Relaxed structures from a DFT study of Mn on Fe's site at the 1/2⟨111⟩ screw dislocation in Fe (Im-3m)

They can include metastable forms and reference structures, such as a clean host or a free molecule. Learned potentials proposed many of the starting structures, and made any amorphous part.

The defect in the dipole's cell (Fe404Mn, net moment 917.2 μB), relaxed in RPBE with the first 222 atoms held:
405
Lattice="17.6012 -18.291 1.1845 17.6012 18.291 -1.1845 0 0 7.4357" pbc="T T T"
Fe 10.001 9.145 -0.533
Fe 13.5 7.113 -0.365
Fe 20.51 7.128 -0.298
Fe 16.994 9.142 -0.29
Fe 20.509 11.158 -0.287
Fe 16.999 5.085 -0.235
Fe 17.034 1.014 -0.053
Fe 20.507 15.203 -0.15
Fe 5.326 5.087 -0.002
Fe 13.578 -1.058 0.101
Fe 8.832 3.096 0.226
Fe 8.832 7.13 0.232
Fe 4.082 -1.06 0.307
Fe 10.033 -3.1 0.448
Fe 12.335 9.144 0.402
Fe 10.02 -7.131 0.517
Fe 12.337 5.082 0.456
Fe 15.829 7.112 0.529
Fe 19.336 9.142 0.537
Fe 22.871 11.155 0.459
Fe 7.635 1 0.646
Fe 19.336 5.101 0.588
Fe 19.335 13.184 0.61
Fe 4.149 3.038 0.658
Fe 15.845 3.043 0.66
Fe 6.449 -5.12 0.797
Fe 12.371 0.982 0.752
Fe 15.905 -1.037 0.896
Fe 19.419 -3.043 0.995
Fe 6.41 -1.088 1.049
Fe 7.658 5.109 0.974
Fe 19.435 -11.172 1.117
Fe 19.435 -7.112 1.126
Fe 15.928 -5.101 1.067
Fe 12.411 -3.106 1.088
Fe 12.393 -7.132 1.207
Fe 11.17 7.123 1.181
Fe 22.929 -9.143 1.254
Fe 11.175 3.049 1.299
Fe 14.663 9.142 1.315
Fe 21.691 9.143 1.312
Fe 8.831 -5.116 1.43
Fe 8.832 -1.082 1.44
Fe 14.667 5.076 1.375
Fe 18.164 7.119 1.379
Fe 18.164 11.166 1.39
Fe 21.682 13.169 1.386
Fe 18.175 3.062 1.495
Fe 14.706 0.994 1.598
Fe 6.487 3.052 1.626
Fe 18.229 -1.014 1.708
Fe 5.251 -3.109 1.784
Fe 14.756 -3.084 1.84
Fe 11.251 -1.086 1.834
Fe 18.27 -9.142 1.946
Fe 18.265 -5.085 1.89
Fe 10.001 9.145 1.945
Fe 21.764 -11.173 2.012
Fe 14.754 -7.127 1.953
Fe 21.764 -7.112 2.022
Fe 10.005 5.107 1.962
Fe 11.213 -5.118 2.063
Fe 13.5 7.113 2.113
Fe 25.263 -9.144 2.189
Fe 5.29 0.982 2.15
Fe 16.999 5.085 2.244
Fe 20.51 7.128 2.181
Fe 16.994 9.142 2.188
Fe 20.509 11.158 2.192
Fe 7.643 -7.132 2.333
Fe 10.025 0.998 2.265
Fe 13.513 3.035 2.261
Fe 20.507 15.203 2.328
Fe 7.629 -3.101 2.423
Fe 17.034 1.014 2.425
Fe 5.326 5.086 2.477
Fe 17.088 -3.061 2.639
Fe 13.578 -1.058 2.58
Fe 20.597 -13.209 2.74
Fe 8.832 3.096 2.705
Fe 8.832 7.13 2.711
Fe 20.601 -9.142 2.82
Fe 17.1 -7.119 2.755
Fe 13.581 -5.117 2.77
Fe 20.597 -5.076 2.76
Fe 4.082 -1.06 2.785
Fe 24.094 -11.165 2.946
Fe 10.033 -3.1 2.927
Fe 12.337 5.082 2.934
Fe 12.335 9.143 2.881
Fe 22.871 11.155 2.938
Fe 10.02 -7.131 2.995
Fe 15.829 7.112 3.008
Fe 19.336 9.142 3.016
Fe 7.635 1 3.124
Fe 4.149 3.038 3.136
Fe 15.845 3.043 3.138
Fe 19.336 5.101 3.067
Fe 19.335 13.184 3.089
Fe 12.371 0.982 3.231
Fe 6.449 -5.12 3.276
Fe 15.905 -1.037 3.375
Fe 15.928 -5.101 3.546
Fe 19.419 -3.043 3.475
Fe 6.41 -1.088 3.527
Fe 7.658 5.109 3.453
Fe 19.435 -11.172 3.595
Fe 19.435 -7.112 3.605
Fe 12.411 -3.106 3.567
Fe 22.929 -9.143 3.732
Fe 12.393 -7.132 3.685
Fe 11.17 7.123 3.659
Fe 11.175 3.049 3.777
Fe 14.663 9.142 3.793
Fe 21.691 9.143 3.791
Fe 8.831 -5.116 3.909
Fe 8.831 -1.082 3.919
Fe 14.667 5.076 3.853
Fe 18.164 7.119 3.858
Fe 18.164 11.166 3.868
Fe 21.682 13.169 3.865
Fe 18.175 3.062 3.973
Fe 14.706 0.994 4.076
Fe 6.487 3.052 4.104
Fe 18.229 -1.014 4.188
Fe 5.251 -3.109 4.263
Fe 14.755 -3.084 4.319
Fe 11.251 -1.086 4.313
Fe 18.27 -9.142 4.425
Fe 14.754 -7.127 4.431
Fe 18.265 -5.085 4.37
Fe 10.005 5.107 4.44
Fe 10.001 9.145 4.424
Fe 21.764 -11.173 4.492
Fe 21.764 -7.112 4.5
Fe 11.213 -5.118 4.542
Fe 5.29 0.982 4.629
Fe 13.5 7.113 4.592
Fe 25.263 -9.144 4.668
Fe 10.025 0.998 4.744
Fe 13.513 3.035 4.74
Fe 16.999 5.085 4.722
Fe 20.51 7.128 4.66
Fe 16.994 9.142 4.667
Fe 20.509 11.158 4.67
Fe 7.643 -7.132 4.812
Fe 20.507 15.203 4.807
Fe 7.629 -3.101 4.901
Fe 17.034 1.014 4.904
Fe 5.326 5.087 4.956
Fe 17.088 -3.061 5.119
Fe 13.578 -1.058 5.058
Fe 20.597 -13.209 5.218
Fe 17.1 -7.119 5.234
Fe 13.581 -5.117 5.249
Fe 20.597 -5.076 5.237
Fe 8.832 3.096 5.183
Fe 8.832 7.13 5.19
Fe 20.601 -9.142 5.298
Fe 4.082 -1.06 5.263
Fe 24.094 -11.165 5.425
Fe 10.033 -3.1 5.405
Fe 12.337 5.082 5.413
Fe 12.335 9.144 5.36
Fe 22.871 11.155 5.416
Fe 10.02 -7.131 5.474
Fe 19.336 5.101 5.546
Fe 15.829 7.112 5.486
Fe 19.336 9.142 5.494
Fe 7.635 1 5.603
Fe 4.149 3.038 5.614
Fe 15.845 3.043 5.617
Fe 19.335 13.184 5.568
Fe 12.371 0.982 5.71
Fe 6.449 -5.12 5.755
Fe 15.905 -1.037 5.853
Fe 7.658 5.109 5.932
Fe 15.928 -5.101 6.024
Fe 12.411 -3.106 6.045
Fe 19.419 -3.043 5.954
Fe 6.41 -1.088 6.005
Fe 19.435 -11.172 6.074
Fe 19.435 -7.112 6.084
Fe 11.17 7.123 6.138
Fe 22.929 -9.143 6.211
Fe 12.393 -7.132 6.164
Fe 11.175 3.049 6.256
Fe 14.667 5.076 6.332
Fe 18.164 7.119 6.337
Fe 14.663 9.142 6.272
Fe 21.691 9.143 6.27
Fe 18.164 11.166 6.347
Fe 21.682 13.169 6.343
Fe 8.831 -5.116 6.387
Fe 8.831 -1.082 6.398
Fe 18.175 3.062 6.452
Fe 14.706 0.994 6.555
Fe 6.487 3.052 6.583
Fe 5.251 -3.109 6.742
Fe 18.229 -1.014 6.666
Fe 18.265 -5.085 6.848
Fe 14.755 -3.084 6.796
Fe 11.251 -1.086 6.792
Fe 18.27 -9.142 6.903
Fe 14.754 -7.127 6.91
Fe 10.005 5.107 6.919
Fe 21.764 -11.173 6.969
Fe 21.764 -7.112 6.978
Fe 11.213 -5.118 7.021
Fe 25.263 -9.144 7.146
Fe 5.29 0.982 7.108
Fe 10.025 0.998 7.223
Fe 13.513 3.035 7.219
Fe 7.643 -7.132 7.291
Fe 7.629 -3.101 7.38
Fe 17.088 -3.061 7.596
Fe 20.597 -13.209 7.696
Fe 17.1 -7.119 7.711
Fe 13.581 -5.117 7.726
Fe 20.597 -5.076 7.716
Fe 20.601 -9.142 7.776
Fe 24.094 -11.165 7.903
Fe 18.17 15.224 -0.982
Fe 24.055 9.147 -0.428
Fe 13.5 11.166 -0.385
Fe 24.031 5.125 -0.321
Fe 20.511 3.076 -0.152
Fe 30.033 3.118 -0.179
Fe 16.998 13.197 -0.245
Fe 17.018 17.269 -0.07
Fe 24.056 1.048 0.017
Fe 20.565 -1 0.095
Fe 32.275 -1.008 0.22
Mn 28.803 1.023 0.216
Fe 26.416 5.106 0.332
Fe 24.083 -3.054 0.362
Fe 24.093 -7.12 0.467
Fe 22.862 7.136 0.48
Fe 15.831 11.168 0.52
Fe 27.594 -5.114 0.629
Fe 27.588 -1.087 0.6
Fe 15.834 15.235 0.616
Fe 22.85 3.088 0.656
Fe 19.368 1.032 0.785
Fe 31.098 -3.055 0.867
Fe 28.815 5.112 0.877
Fe 15.937 -13.182 1.026
Fe 22.903 -0.999 0.997
Fe 26.407 1.018 0.996
Fe 15.931 -9.139 1.115
Fe 12.393 -11.155 1.202
Fe 22.924 -5.083 1.199
Fe 31.145 1.048 1.21
Fe 25.234 7.132 1.188
Fe 11.165 11.163 1.164
Fe 2.952 0.993 1.293
Fe 14.666 13.197 1.334
Fe 8.829 -9.147 1.44
Fe 26.428 -7.128 1.408
Fe 26.417 -3.089 1.359
Fe 25.189 3.095 1.412
Fe 21.676 5.112 1.398
Fe 18.17 15.224 1.496
Fe 18.219 -17.28 1.625
Fe 29.935 -5.105 1.582
Fe 21.706 1.044 1.634
Fe 29.937 -1.028 1.713
Fe 14.756 -15.206 1.758
Fe 27.603 3.094 1.85
Fe 27.614 7.129 1.837
Fe 18.269 -13.2 1.86
Fe 14.76 -11.153 1.932
Fe 21.751 -3.039 1.896
Fe 1.75 -1.04 1.967
Fe 25.249 -1.015 1.979
Fe 11.204 -9.146 2.111
Fe 25.253 -5.105 2.15
Fe 33.492 1.03 2.068
Fe 24.055 9.147 2.051
Fe 13.5 11.166 2.093
Fe 24.028 5.125 2.156
Fe 16.998 13.196 2.234
Fe 20.51 3.076 2.327
Fe 30.03 3.122 2.299
Fe 28.771 -3.086 2.356
Fe 17.018 17.27 2.409
Fe 24.042 1.048 2.497
Fe 17.091 -15.228 2.576
Fe 20.565 -1 2.574
Fe 13.59 -13.164 2.729
Fe 17.104 -11.164 2.738
Fe 32.278 -1.011 2.696
Fe 28.808 1.033 2.713
Fe 13.574 -9.142 2.821
Fe 24.084 -3.052 2.84
Fe 26.408 5.116 2.81
Fe 24.093 -7.12 2.946
Fe 22.861 7.137 2.959
Fe 15.831 11.167 2.998
Fe 27.595 -5.111 3.106
Fe 27.595 -1.073 3.079
Fe 22.844 3.09 3.136
Fe 15.835 15.235 3.095
Fe 31.104 -3.065 3.345
Fe 19.367 1.032 3.264
Fe 19.419 -15.246 3.428
Fe 28.81 5.115 3.357
Fe 15.936 -13.183 3.505
Fe 22.902 -0.999 3.476
Fe 26.397 1.03 3.467
Fe 15.93 -9.14 3.594
Fe 11.166 11.162 3.642
Fe 12.393 -11.157 3.681
Fe 22.924 -5.083 3.678
Fe 31.15 1.044 3.685
Fe 25.232 7.135 3.667
Fe 26.418 -3.087 3.835
Fe 2.953 0.994 3.772
Fe 14.668 13.193 3.812
Fe 8.829 -9.146 3.918
Fe 26.428 -7.127 3.886
Fe 25.182 3.11 3.888
Fe 21.675 5.113 3.876
Fe 18.17 15.224 3.975
Fe 18.224 -17.28 4.105
Fe 29.936 -5.107 4.061
Fe 21.704 1.045 4.114
Fe 14.759 -15.208 4.237
Fe 29.939 -1.031 4.189
Fe 18.268 -13.201 4.338
Fe 27.605 3.093 4.327
Fe 27.614 7.13 4.316
Fe 14.759 -11.154 4.411
Fe 21.751 -3.038 4.374
Fe 1.751 -1.04 4.446
Fe 25.245 -1.021 4.46
Fe 33.488 1.029 4.546
Fe 24.055 9.148 4.53
Fe 11.204 -9.147 4.589
Fe 25.255 -5.101 4.627
Fe 24.027 5.128 4.635
Fe 13.5 11.164 4.572
Fe 16.998 13.197 4.713
Fe 28.767 -3.09 4.834
Fe 20.51 3.076 4.806
Fe 30.025 3.104 4.777
Fe 17.017 17.27 4.888
Fe 24.045 1.05 4.974
Fe 17.089 -15.23 5.054
Fe 20.564 -1 5.053
Fe 13.589 -13.165 5.207
Fe 17.104 -11.164 5.216
Fe 32.279 -1.009 5.18
Fe 28.796 1.015 5.156
Fe 13.574 -9.142 5.3
Fe 24.084 -3.054 5.319
Fe 26.409 5.119 5.287
Fe 24.093 -7.119 5.424
Fe 22.862 7.137 5.438
Fe 15.831 11.168 5.477
Fe 27.595 -5.113 5.585
Fe 27.583 -1.085 5.558
Fe 22.848 3.091 5.614
Fe 15.836 15.235 5.574
Fe 19.368 1.032 5.742
Fe 31.105 -3.068 5.823
Fe 28.806 5.109 5.839
Fe 19.418 -15.247 5.907
Fe 26.393 1.031 5.946
Fe 15.934 -13.184 5.983
Fe 22.903 -0.999 5.955
Fe 15.931 -9.139 6.072
Fe 25.233 7.134 6.147
Fe 11.165 11.162 6.121
Fe 12.392 -11.158 6.16
Fe 22.924 -5.083 6.156
Fe 2.952 0.993 6.25
Fe 31.145 1.045 6.161
Fe 26.418 -3.088 6.313
Fe 14.666 13.197 6.292
Fe 8.828 -9.146 6.397
Fe 26.428 -7.128 6.365
Fe 25.199 3.112 6.364
Fe 21.677 5.113 6.355
Fe 29.935 -5.109 6.539
Fe 18.219 -17.28 6.583
Fe 21.707 1.045 6.592
Fe 14.757 -15.212 6.715
Fe 29.935 -1.029 6.663
Fe 18.268 -13.201 6.817
Fe 27.621 3.091 6.798
Fe 27.615 7.128 6.795
Fe 14.762 -11.15 6.889
Fe 21.751 -3.039 6.853
Fe 1.75 -1.04 6.925
Fe 25.25 -1.024 6.941
Fe 33.477 1.029 7.024
Fe 11.204 -9.146 7.067
Fe 25.254 -5.102 7.106
Fe 28.765 -3.088 7.313
Fe 17.087 -15.23 7.533
Fe 13.59 -13.163 7.683
Fe 17.105 -11.163 7.694
Fe 13.574 -9.142 7.778
Fe 19.418 -15.247 8.385

The defect in the dipole's cell (Fe404Mn, net moment 919.3 μB), relaxed in RPBE with the first 222 atoms held:
405
Lattice="17.6012 -18.291 1.1845 17.6012 18.291 -1.1845 0 0 7.4357" pbc="T T T"
Fe 18.175 15.226 -0.95
Fe 24.058 9.144 -0.445
Fe 20.51 7.128 -0.298
Fe 20.509 11.158 -0.287
Fe 20.508 3.084 -0.184
Fe 16.999 5.085 -0.235
Fe 16.999 13.2 -0.214
Fe 17.034 1.014 -0.053
Fe 30.013 3.109 -0.129
Fe 20.507 15.203 -0.15
Fe 17.035 17.276 -0.006
Fe 13.578 -1.058 0.101
Fe 26.432 1.082 0.217
Fe 26.433 5.116 0.225
Fe 4.082 -1.06 0.307
Fe 10.033 -3.1 0.448
Fe 32.308 -0.995 0.351
Fe 22.871 7.132 0.449
Fe 10.02 -7.131 0.517
Fe 19.336 9.142 0.537
Fe 22.871 11.155 0.459
Fe 28.854 1.088 0.607
Fe 22.853 3.106 0.568
Fe 19.336 5.101 0.588
Fe 19.335 13.184 0.61
Fe 15.845 3.043 0.66
Fe 15.845 15.245 0.694
Fe 6.449 -5.12 0.797
Fe 19.359 1.037 0.76
Fe 15.905 -1.037 0.896
Fe 28.815 5.121 0.858
Fe 15.929 -13.184 1.045
Fe 6.41 -1.088 1.049
Fe 15.928 -5.101 1.067
Fe 12.411 -3.106 1.088
Fe 25.244 7.131 1.139
Fe 12.393 -11.155 1.196
Fe 12.393 -7.132 1.207
Fe 25.231 3.1 1.208
Fe 31.182 1.061 1.349
Fe 21.691 9.143 1.312
Fe 8.831 -9.145 1.42
Fe 8.831 -5.116 1.43
Fe 8.832 -1.082 1.44
Fe 21.683 5.117 1.364
Fe 18.164 7.119 1.379
Fe 18.164 11.166 1.39
Fe 21.682 13.169 1.386
Fe 18.175 3.062 1.495
Fe 18.175 15.226 1.529
Fe 14.706 0.994 1.598
Fe 21.685 1.059 1.555
Fe 18.23 -17.275 1.661
Fe 18.229 -1.014 1.708
Fe 27.635 3.101 1.712
Fe 14.757 -15.203 1.806
Fe 5.251 -3.109 1.784
Fe 14.756 -3.084 1.84
Fe 11.251 -1.086 1.834
Fe 27.621 7.132 1.801
Fe 14.755 -11.157 1.942
Fe 14.754 -7.127 1.953
Fe 1.757 -1.038 1.991
Fe 24.058 9.144 2.033
Fe 11.206 -9.144 2.1
Fe 11.213 -5.118 2.063
Fe 33.507 1.039 2.143
Fe 24.051 5.118 2.071
Fe 16.999 5.085 2.244
Fe 20.51 7.128 2.181
Fe 20.509 11.158 2.192
Fe 7.643 -7.132 2.333
Fe 24.014 1.086 2.3
Fe 20.508 3.084 2.294
Fe 30.013 3.109 2.349
Fe 16.999 13.2 2.265
Fe 20.507 15.203 2.328
Fe 7.629 -3.101 2.423
Fe 17.034 1.014 2.425
Fe 17.035 17.276 2.473
Fe 17.089 -15.225 2.606
Fe 17.088 -3.061 2.639
Fe 13.578 -1.058 2.58
Fe 13.582 -13.169 2.748
Fe 26.433 1.082 2.696
Fe 26.433 5.116 2.704
Fe 13.573 -9.143 2.822
Fe 13.581 -5.117 2.77
Fe 4.082 -1.06 2.785
Fe 32.308 -0.995 2.83
Fe 10.033 -3.1 2.927
Fe 22.871 7.132 2.927
Fe 22.871 11.155 2.938
Fe 10.02 -7.131 2.995
Fe 22.853 3.106 3.046
Fe 19.336 9.142 3.016
Fe 28.854 1.088 3.085
Fe 15.845 3.043 3.138
Fe 19.336 5.101 3.067
Fe 19.335 13.184 3.089
Fe 19.359 1.037 3.239
Fe 15.845 15.245 3.172
Fe 6.449 -5.12 3.276
Fe 28.815 5.121 3.337
Fe 15.905 -1.037 3.375
Fe 15.929 -13.184 3.524
Fe 15.928 -5.101 3.546
Fe 6.41 -1.088 3.527
Fe 12.411 -3.106 3.567
Fe 25.244 7.131 3.617
Fe 12.393 -11.155 3.675
Fe 12.393 -7.132 3.685
Fe 25.231 3.1 3.686
Fe 31.182 1.061 3.827
Fe 21.683 5.117 3.843
Fe 21.691 9.143 3.791
Fe 8.831 -9.145 3.899
Fe 8.831 -5.116 3.909
Fe 8.831 -1.082 3.919
Fe 18.164 7.119 3.858
Fe 18.164 11.166 3.868
Fe 21.682 13.169 3.865
Fe 21.686 1.059 4.034
Fe 18.175 3.062 3.973
Fe 18.175 15.226 4.007
Fe 18.23 -17.275 4.14
Fe 14.706 0.994 4.076
Fe 18.229 -1.014 4.188
Fe 27.635 3.101 4.191
Fe 14.757 -15.203 4.284
Fe 5.251 -3.109 4.263
Fe 14.755 -3.084 4.319
Fe 11.251 -1.086 4.313
Fe 27.621 7.132 4.279
Fe 14.755 -11.157 4.421
Fe 14.754 -7.127 4.431
Fe 11.213 -5.118 4.542
Fe 1.757 -1.038 4.47
Fe 24.051 5.118 4.549
Fe 24.058 9.144 4.512
Fe 11.206 -9.144 4.579
Fe 33.507 1.039 4.621
Fe 16.999 5.085 4.722
Fe 20.51 7.128 4.66
Fe 20.509 11.158 4.67
Fe 16.999 13.2 4.744
Fe 7.643 -7.132 4.812
Fe 24.013 1.085 4.779
Fe 20.508 3.084 4.773
Fe 30.013 3.11 4.828
Fe 20.507 15.203 4.807
Fe 7.629 -3.101 4.901
Fe 17.034 1.014 4.904
Fe 17.035 17.276 4.952
Fe 17.089 -15.225 5.084
Fe 17.088 -3.061 5.119
Fe 13.578 -1.058 5.058
Fe 13.582 -13.169 5.227
Fe 13.581 -5.117 5.249
Fe 26.432 1.082 5.174
Fe 26.433 5.116 5.183
Fe 13.573 -9.143 5.3
Fe 4.082 -1.06 5.263
Fe 32.308 -0.995 5.308
Fe 10.033 -3.1 5.405
Fe 22.871 7.132 5.406
Fe 22.871 11.155 5.416
Fe 10.02 -7.131 5.474
Fe 22.853 3.106 5.525
Fe 19.336 5.101 5.546
Fe 19.336 9.142 5.494
Fe 28.854 1.088 5.564
Fe 15.845 3.043 5.617
Fe 19.335 13.184 5.568
Fe 19.359 1.037 5.717
Fe 15.845 15.244 5.651
Fe 6.449 -5.12 5.755
Fe 28.815 5.121 5.815
Fe 15.905 -1.037 5.853
Fe 15.929 -13.184 6.002
Fe 15.928 -5.101 6.024
Fe 12.411 -3.106 6.045
Fe 6.41 -1.088 6.005
Fe 25.244 7.131 6.096
Fe 12.393 -11.155 6.153
Fe 12.393 -7.132 6.164
Fe 25.231 3.1 6.165
Fe 31.182 1.061 6.306
Fe 21.683 5.117 6.322
Fe 18.164 7.119 6.337
Fe 21.691 9.143 6.27
Fe 18.164 11.166 6.347
Fe 21.682 13.169 6.343
Fe 8.831 -9.145 6.377
Fe 8.831 -5.116 6.387
Fe 8.831 -1.082 6.398
Fe 21.685 1.059 6.513
Fe 18.175 3.062 6.452
Fe 18.23 -17.275 6.618
Fe 14.706 0.994 6.555
Fe 5.251 -3.109 6.742
Fe 18.229 -1.014 6.666
Fe 27.635 3.101 6.669
Fe 14.757 -15.203 6.763
Fe 14.755 -3.084 6.796
Fe 11.251 -1.086 6.792
Fe 27.621 7.132 6.758
Fe 14.755 -11.157 6.899
Fe 14.754 -7.127 6.91
Fe 1.757 -1.038 6.949
Fe 11.213 -5.118 7.021
Fe 24.051 5.118 7.028
Fe 11.206 -9.144 7.057
Fe 33.507 1.039 7.1
Fe 7.643 -7.132 7.291
Fe 24.013 1.086 7.258
Fe 7.629 -3.101 7.38
Fe 17.089 -15.225 7.562
Fe 17.088 -3.061 7.596
Fe 13.582 -13.169 7.704
Fe 13.581 -5.117 7.726
Fe 13.573 -9.143 7.778
Fe 10.011 9.145 -0.527
Fe 13.502 7.111 -0.365
Fe 13.502 11.175 -0.357
Fe 16.996 9.142 -0.29
Fe 5.322 5.077 0.002
Fe 8.832 3.093 0.225
Fe 8.828 7.131 0.226
Fe 24.088 -3.041 0.356
Fe 12.343 9.143 0.405
Fe 24.089 -7.106 0.482
Fe 12.337 5.081 0.455
Fe 15.83 7.112 0.53
Fe 15.83 11.173 0.539
Fe 7.635 0.998 0.645
Fe 27.606 -5.108 0.68
Fe 4.146 3.031 0.659
Fe 12.372 0.981 0.753
Fe 22.892 -0.978 0.903
Fe 19.418 -3.041 0.996
Fe 31.116 -3.037 0.998
Fe 27.63 -0.998 1.011
Fe 7.66 5.108 0.974
Fe 19.436 -11.172 1.116
Fe 15.928 -9.142 1.118
Fe 19.436 -7.111 1.126
Fe 22.94 -9.143 1.247
Fe 22.924 -5.071 1.203
Fe 11.166 7.123 1.178
Fe 11.166 11.165 1.185
Fe 2.955 0.993 1.305
Fe 11.176 3.046 1.298
Fe 14.668 9.142 1.317
Fe 26.43 -7.131 1.417
Fe 26.433 -3.093 1.428
Fe 14.668 5.076 1.375
Fe 14.668 13.21 1.395
Fe 6.487 3.05 1.626
Fe 29.939 -5.085 1.656
Fe 18.265 -13.2 1.869
Fe 18.269 -9.142 1.945
Fe 18.265 -5.085 1.89
Fe 21.748 -3.027 1.875
Fe 25.239 -0.995 1.867
Fe 10.001 9.145 1.949
Fe 21.769 -11.17 2.012
Fe 21.769 -7.115 2.021
Fe 29.976 -0.981 1.984
Fe 10.006 5.103 1.958
Fe 13.5 7.112 2.113
Fe 13.501 11.174 2.122
Fe 25.265 -9.145 2.2
Fe 25.261 -5.106 2.172
Fe 5.289 0.981 2.151
Fe 16.997 9.142 2.189
Fe 10.026 0.995 2.268
Fe 13.514 3.034 2.261
Fe 28.778 -3.05 2.507
Fe 20.557 -0.991 2.538
Fe 5.326 5.083 2.481
Fe 20.597 -13.21 2.74
Fe 17.1 -11.165 2.744
Fe 8.832 3.093 2.703
Fe 8.831 7.128 2.707
Fe 20.601 -9.142 2.817
Fe 17.1 -7.118 2.754
Fe 20.597 -5.074 2.76
Fe 24.089 -3.045 2.835
Fe 24.096 -11.167 2.95
Fe 12.337 5.08 2.933
Fe 12.336 9.143 2.883
Fe 24.096 -7.121 2.957
Fe 15.83 7.112 3.008
Fe 15.83 11.172 3.018
Fe 7.635 0.998 3.123
Fe 4.149 3.036 3.137
Fe 27.608 -5.105 3.156
Fe 12.373 0.979 3.231
Fe 19.419 -15.245 3.441
Fe 22.892 -0.98 3.382
Fe 19.419 -3.041 3.475
Fe 31.116 -3.037 3.476
Fe 27.63 -0.998 3.49
Fe 7.657 5.108 3.453
Fe 19.435 -11.173 3.595
Fe 15.927 -9.142 3.596
Fe 19.435 -7.111 3.605
Fe 22.93 -9.143 3.729
Fe 22.927 -5.078 3.682
Fe 11.167 7.125 3.66
Fe 11.167 11.162 3.667
Fe 2.956 0.994 3.784
Fe 11.178 3.041 3.776
Fe 14.664 9.142 3.794
Fe 26.432 -7.128 3.899
Fe 26.433 -3.093 3.906
Fe 14.668 5.076 3.854
Fe 14.668 13.21 3.873
Fe 29.939 -5.085 4.134
Fe 6.487 3.049 4.104
Fe 18.265 -13.2 4.347
Fe 25.239 -0.996 4.345
Fe 18.265 -9.141 4.422
Fe 18.265 -5.084 4.369
Fe 21.751 -3.032 4.353
Fe 10.01 5.097 4.436
Fe 9.991 9.144 4.431
Fe 21.769 -11.173 4.494
Fe 21.769 -7.112 4.503
Fe 29.977 -0.979 4.462
Fe 5.289 0.981 4.629
Fe 13.499 7.112 4.592
Fe 13.5 11.173 4.6
Fe 25.263 -9.144 4.658
Fe 25.258 -5.105 4.652
Fe 10.027 0.994 4.746
Fe 13.514 3.034 4.74
Fe 16.996 9.142 4.667
Fe 28.781 -3.044 4.985
Fe 20.558 -0.993 5.016
Fe 5.327 5.086 4.957
Fe 20.596 -13.21 5.219
Fe 17.1 -11.165 5.222
Fe 17.099 -7.118 5.233
Fe 20.597 -5.075 5.238
Fe 8.833 3.088 5.182
Fe 8.838 7.113 5.183
Fe 20.594 -9.142 5.296
Fe 24.089 -3.045 5.314
Fe 24.098 -11.164 5.431
Fe 24.098 -7.123 5.439
Fe 12.339 5.079 5.412
Fe 12.329 9.143 5.358
Fe 15.83 7.112 5.487
Fe 15.83 11.172 5.496
Fe 27.611 -5.099 5.635
Fe 7.635 0.997 5.602
Fe 4.148 3.036 5.615
Fe 12.373 0.98 5.71
Fe 19.419 -15.245 5.919
Fe 22.892 -0.98 5.861
Fe 7.658 5.103 5.931
Fe 19.419 -3.042 5.953
Fe 31.117 -3.037 5.955
Fe 27.631 -0.996 5.968
Fe 19.434 -11.174 6.074
Fe 15.928 -9.142 6.075
Fe 19.434 -7.11 6.083
Fe 11.168 7.122 6.137
Fe 11.169 11.166 6.144
Fe 22.921 -9.143 6.205
Fe 22.929 -5.081 6.158
Fe 2.955 0.994 6.262
Fe 11.176 3.046 6.255
Fe 14.668 5.076 6.332
Fe 14.664 9.142 6.272
Fe 26.438 -7.113 6.375
Fe 26.434 -3.088 6.385
Fe 14.669 13.21 6.352
Fe 29.941 -5.083 6.614
Fe 6.486 3.045 6.582
Fe 18.265 -13.2 6.826
Fe 18.264 -5.084 6.848
Fe 21.751 -3.032 6.831
Fe 25.239 -0.994 6.824
Fe 18.27 -9.142 6.903
Fe 29.976 -0.981 6.941
Fe 10.004 5.107 6.917
Fe 21.767 -11.174 6.971
Fe 21.767 -7.111 6.979
Mn 25.264 -9.145 7.149
Fe 25.26 -5.1 7.13
Fe 5.289 0.979 7.107
Fe 10.026 0.996 7.225
Fe 13.514 3.034 7.218
Fe 28.778 -3.05 7.465
Fe 20.557 -0.992 7.495
Fe 20.595 -13.212 7.697
Fe 17.1 -11.165 7.701
Fe 17.1 -7.118 7.711
Fe 20.595 -5.073 7.717
Fe 20.608 -9.142 7.777
Fe 24.089 -11.182 7.91
Fe 19.418 -15.245 8.398
